Relaxed surfaces of Pt5Te11Ba6 (C2/m)

Miller indices refer to the conventional cell with roughly a = 7.0 Å, b = 20.2 Å, c = 21.4 Å, beta = 90.3°. A slab's termination, or an adsorbate's site, needn't be the most stable one. Unless it was free, the lattice is the bulk crystal's, which may come from another functional.

A (001) slab (12 Ba, 10 Pt and 22 Te atoms), relaxed in r2SCAN with the first 12 atoms held:
44
Lattice="6.9469 0 0 3.4735 10.315 0 0 0 33.636" pbc="T T F"
Ba 1.49 0 14.98
Ba 5.016 3.442 15.018
Ba 8.49 6.873 15.018
Te 4.986 0 15.077
Te 1.543 3.429 15.137
Te 5.017 6.886 15.137
Te 1.519 0 18.552
Ba 4.992 0 18.598
Ba 1.528 3.436 18.61
Te 5.001 3.436 18.554
Ba 5.002 6.879 18.61
Te 8.475 6.879 18.554
Te 3.246 0 7.918
Te 6.706 2.061 7.928
Te 3.221 4.118 7.926
Te 6.694 6.197 7.926
Te 3.232 8.254 7.928
Pt 5.582 0 9.102
Pt 2.108 2.036 9.101
Pt 5.575 4.122 9.099
Pt 2.102 6.193 9.099
Pt 5.582 8.279 9.101
Pt 7.922 4.111 10.536
Pt 4.449 6.204 10.536
Pt 0.969 0 10.595
Pt 4.453 2.066 10.565
Pt 7.926 8.249 10.565
Te 3.345 0 11.732
Te 3.323 4.148 11.726
Te 6.797 6.167 11.726
Te 6.795 2.083 11.765
Te 3.321 8.232 11.765
Ba 1.523 0 22.138
Te 4.996 0 22.134
Te 1.525 3.438 22.146
Ba 4.999 3.439 22.143
Te 4.999 6.877 22.146
Ba 8.472 6.876 22.143
Ba 4.997 0 25.607
Ba 1.524 3.438 25.615
Ba 4.998 6.877 25.615
Te 1.523 0 25.688
Te 4.998 3.438 25.692
Te 8.471 6.877 25.692
